Relaxed crystal structures

GaNbO4 (I41md), relaxed in r2SCAN+U:
{"group": "I4_1md", "cell": {"a": 6.566, "c": 6.049}, "sites": [["Ga", "4a", 0, 0, 0], ["Nb", "4a", 0, 0, 0.4901], ["O", "8b", 0, 0.1956, 0.7546], ["O", "8b", 0, 0.2006, 0.2592]]}

GaTaO4 (I41md), relaxed in r2SCAN+U:
{"group": "I4_1md", "cell": {"a": 6.56, "c": 6.051}, "sites": [["Ga", "4a", 0, 0, 0], ["Ta", "4a", 0, 0, 0.4899], ["O", "8b", 0, 0.1956, 0.7513], ["O", "8b", 0, 0.2006, 0.2571]]}
